Relaxed surfaces of ZnSn2As3 (Cc)

Miller indices refer to the conventional cell with roughly a = 7.4 Å, b = 12.8 Å, c = 7.4 Å, beta = 109.6°. A slab's termination, or an adsorbate's site, needn't be the most stable one. Unless it was free, the lattice is the bulk crystal's, which may come from another functional.

A (001) slab (12 As, 8 Sn and 4 Zn atoms), relaxed in r2SCAN with the first 12 atoms held:
24
Lattice="7.2269 0 0 3.6134 6.3044 0 0 0 26.2493" pbc="T T F"
Sn 4.556 5.266 10.742
Zn 4.437 1.03 10.783
Sn 8.08 3.271 10.819
As 6.796 1.076 11.63
As 3.346 3.07 11.727
As 6.931 5.426 11.905
Sn 6.789 1.038 14.345
Sn 3.086 3.033 14.421
Zn 6.67 5.274 14.385
As 9.029 5.229 15.232
As 5.579 3.234 15.329
As 1.937 0.878 15.507
Sn 2.116 1.114 6.991
Sn 5.644 3.12 6.97
Zn 9.223 5.378 8.002
As 4.44 5.29 8.144
As 8.083 3.227 8.206
As 4.444 1.129 8.355
Zn 1.921 1.103 18.04
Sn 9.158 5.263 18.003
Sn 5.541 3.13 18.08
As 4.24 1.032 18.92
As 8.01 3.105 18.928
As 4.397 5.349 18.851
